Relaxed structures: F-43m InP(110) on I41/a BaWO4(001)

4 cells of InP(110) on 3 of BaWO4(001), with [1-10] along [110]; the film is strained by +1.1% and −4.7% in the plane and +0.9% along its normal. The learned potential PET-MAD placed the film on the substrate, for up to three pairs of terminations. DFT then relaxed up to 6 Å on each side of the interface, with the rest of the substrate held and the rest of the film rigid, and the same atoms of each slab alone.

The interface (18 Ba, 44 In, 72 O, 44 P and 18 W atoms), relaxed in r2SCAN+rVV10:
196
Lattice="5.609 5.609 0 -11.2181 5.609 0 0 0 53.76" pbc="T T F"
O -1.224 2.014 6.511
O -4.401 3.602 6.51
O 1.208 3.602 6.51
O -6.833 7.623 6.511
O -1.224 7.623 6.511
O -4.401 9.211 6.51
Ba -8.413 5.607 7.431
Ba -2.804 5.607 7.431
Ba 2.805 5.607 7.431
W -0.004 2.802 7.516
W -5.613 8.411 7.516
W -0.004 8.411 7.516
O 0.81 1.493 8.45
O -4.799 7.102 8.45
O 0.81 7.102 8.45
O -6.423 4.106 8.461
O -0.814 4.106 8.461
O -6.423 9.715 8.461
O -2.076 1.507 9.586
O -3.533 4.098 9.585
O 2.076 4.098 9.585
O -7.685 7.116 9.586
O -2.076 7.116 9.586
O -3.533 9.707 9.585
Ba 0.001 0 10.573
W -2.804 2.803 10.575
Ba -5.608 5.609 10.573
Ba 0.001 5.609 10.573
W -8.413 8.412 10.575
W -2.804 8.412 10.575
O -4.1 2.088 11.572
O 1.509 2.088 11.572
O -1.509 3.521 11.572
O -4.1 7.697 11.572
O -7.118 9.13 11.572
O -1.509 9.13 11.572
O -9.709 4.892 12.712
O -4.1 4.892 12.712
O 1.509 4.892 12.712
O -7.118 6.326 12.712
O -1.509 6.326 12.712
O 4.1 6.326 12.712
Ba -5.609 2.804 13.712
Ba 0 2.804 13.712
W -8.414 5.609 13.712
W -2.804 5.609 13.712
W 2.804 5.609 13.712
Ba -5.609 8.414 13.712
O -7.697 4.314 14.712
O -2.088 4.314 14.712
O 3.521 4.314 14.712
O -9.13 6.904 14.712
O -3.521 6.904 14.712
O 2.088 6.904 14.712
O -0.717 1.295 15.852
O -4.892 4.314 15.852
O 0.717 4.314 15.852
O -6.326 6.904 15.852
O -0.717 6.904 15.852
O -4.892 9.923 15.852
W 0 0 16.852
Ba -2.804 2.804 16.852
Ba 2.804 2.804 16.852
W -5.609 5.609 16.852
W 0 5.609 16.852
Ba -2.804 8.414 16.852
O -6.904 4.892 17.852
O -1.295 4.892 17.852
O 4.314 4.892 17.852
O -9.923 6.326 17.852
O -4.314 6.326 17.852
O 1.295 6.326 17.852
O -1.295 2.088 18.992
O -4.314 3.521 18.992
O 1.295 3.521 18.992
O -6.904 7.697 18.992
O -1.295 7.697 18.992
O -4.314 9.13 18.992
Ba -8.397 5.6 19.925
W -0.004 2.809 19.996
Ba -2.803 5.625 20.047
Ba 2.764 5.626 20.042
W -5.612 8.421 19.98
W 0.004 8.406 19.996
O -4.903 7.068 20.901
O -6.427 9.714 20.927
O 0.687 1.519 21.014
O -6.301 4.097 20.979
O -0.717 4.102 21.002
O 0.676 7.096 21.02
O -3.662 9.551 21.703
O -7.607 7.229 21.873
O -3.632 3.986 22.268
O 1.955 4.009 22.315
O -2.047 1.584 22.442
O -2.178 7.099 22.366
Ba -5.644 10.945 23.05
Ba -5.58 5.816 23.104
W -8.445 8.217 23.076
W -2.938 8.607 23.056
Ba -0.098 5.597 23.244
W -2.913 2.817 23.391
O -7.505 4.228 23.795
O -4.446 8.308 23.942
O -9.451 7.035 23.981
O -7.126 8.799 24.123
O 1.366 7.635 24.315
O -1.873 3.842 24.447
P -2.068 7.463 25.733
P -1.091 0.788 25.896
P 1.602 3.831 26.002
P -4.981 4.915 26.041
In 1.307 1.381 26.298
In 0.258 8.108 26.315
In -7.153 9.578 26.337
In -2.541 5.105 26.382
In -3.18 8.602 27.797
P -8.574 5.546 27.95
P -5.717 8.372 28.027
In -6.065 5.88 28.084
In -1.824 1.58 28.192
In 0.942 4.514 28.31
P 1.3 6.98 28.291
P -1.504 4.055 28.363
P -2.309 7.723 30.123
P -5.095 4.891 30.228
In -9.5 6.482 30.178
In -6.68 9.326 30.211
P -0.781 0.597 30.268
P 2.04 3.381 30.275
In -2.606 5.222 30.306
In 0.192 8.011 30.302
In -1.838 1.644 32.335
P -1.528 4.14 32.335
In 0.967 4.449 32.335
P -8.539 5.543 32.335
In -6.044 5.851 32.335
P 1.277 6.945 32.335
P -5.734 8.347 32.335
In -3.24 8.655 32.335
P -0.827 0.635 34.434
P 1.978 3.439 34.434
P -5.033 4.841 34.434
In -2.539 5.15 34.434
In -9.55 6.552 34.434
P -2.229 7.646 34.434
In 0.266 7.954 34.434
In -6.746 9.357 34.434
In -1.838 1.644 36.532
P -1.528 4.14 36.532
In 0.967 4.449 36.532
P -8.539 5.543 36.532
In -6.044 5.851 36.532
P 1.277 6.945 36.532
P -5.734 8.347 36.532
In -3.24 8.655 36.532
P -0.827 0.635 38.631
P 1.978 3.439 38.631
P -5.033 4.841 38.631
In -2.539 5.15 38.631
In -9.55 6.552 38.631
P -2.229 7.646 38.631
In 0.266 7.954 38.631
In -6.746 9.357 38.631
In -1.838 1.644 40.73
P -1.528 4.14 40.73
In 0.967 4.449 40.73
P -8.539 5.543 40.73
In -6.044 5.851 40.73
P 1.277 6.945 40.73
P -5.734 8.347 40.73
In -3.24 8.655 40.73
In -2.555 5.169 42.788
In -9.566 6.571 42.788
In 0.25 7.973 42.788
In -6.761 9.376 42.788
P -0.849 0.658 42.852
P 1.955 3.462 42.852
P -5.056 4.865 42.852
P -2.251 7.669 42.852
P -1.533 4.147 44.891
P -8.544 5.549 44.891
P 1.272 6.951 44.891
P -5.739 8.354 44.891
In -1.843 1.652 45.011
In 0.961 4.457 45.011
In -6.05 5.859 45.011
In -3.245 8.664 45.011
In -2.84 5.453 46.564
In -9.851 6.855 46.564
In -0.035 8.257 46.564
In -7.046 9.659 46.564
P -0.957 0.766 47.258
P 1.848 3.571 47.258
P -5.163 4.973 47.258
P -2.359 7.777 47.258

The strained slab of F-43m InP(110) alone (44 In and 44 P atoms), relaxed in r2SCAN+rVV10:
88
Lattice="5.609 5.609 0 -11.2181 5.609 0 0 0 34.56" pbc="T T F"
P -0.975 0.786 6.539
P 1.829 3.591 6.539
P -5.182 4.993 6.539
P -2.378 7.798 6.539
In -2.853 5.468 7.239
In -9.864 6.871 7.239
In -0.048 8.273 7.239
In -7.06 9.675 7.239
In -1.848 1.658 8.784
In 0.957 4.463 8.784
In -6.055 5.865 8.784
In -3.25 8.669 8.784
P -1.542 4.156 8.918
P -8.553 5.559 8.918
P 1.263 6.961 8.918
P -5.748 8.363 8.918
P -0.863 0.674 10.954
P 1.941 3.478 10.954
P -5.07 4.88 10.954
In -2.568 5.183 11.016
In -9.579 6.585 11.017
P -2.266 7.685 10.954
In 0.237 7.987 11.016
In -6.775 9.39 11.017
In -1.85 1.659 13.083
P -1.54 4.156 13.082
In 0.954 4.464 13.083
P -8.552 5.558 13.082
In -6.057 5.866 13.083
P 1.264 6.96 13.082
P -5.747 8.362 13.082
In -3.253 8.671 13.083
P -0.839 0.65 15.181
P 1.965 3.454 15.181
P -5.046 4.857 15.181
In -2.552 5.165 15.181
In -9.563 6.567 15.181
P -2.241 7.661 15.181
In 0.253 7.97 15.181
In -6.758 9.372 15.181
In -1.85 1.659 17.28
P -1.54 4.156 17.28
In 0.954 4.464 17.28
P -8.552 5.558 17.28
In -6.057 5.866 17.28
P 1.264 6.96 17.28
P -5.747 8.362 17.28
In -3.253 8.671 17.28
P -0.839 0.65 19.379
P 1.965 3.454 19.379
P -5.046 4.857 19.379
In -2.552 5.165 19.379
In -9.563 6.567 19.379
P -2.241 7.661 19.379
In 0.253 7.97 19.379
In -6.758 9.372 19.379
In -1.85 1.659 21.477
P -1.54 4.156 21.477
In 0.954 4.464 21.477
P -8.552 5.558 21.477
In -6.057 5.866 21.477
P 1.264 6.96 21.477
P -5.747 8.362 21.477
In -3.253 8.671 21.477
In -2.567 5.184 23.536
In -9.579 6.586 23.536
In 0.237 7.989 23.536
In -6.774 9.391 23.536
P -0.862 0.673 23.6
P 1.943 3.478 23.6
P -5.069 4.88 23.6
P -2.264 7.685 23.6
P -1.545 4.162 25.639
P -8.557 5.564 25.639
P 1.259 6.967 25.639
P -5.752 8.369 25.639
In -1.856 1.668 25.759
In 0.949 4.472 25.759
In -6.063 5.874 25.759
In -3.258 8.679 25.759
In -2.853 5.468 27.312
In -9.864 6.87 27.312
In -0.048 8.272 27.312
In -7.059 9.675 27.312
P -0.969 0.781 28.006
P 1.835 3.586 28.006
P -5.176 4.988 28.006
P -2.372 7.793 28.006
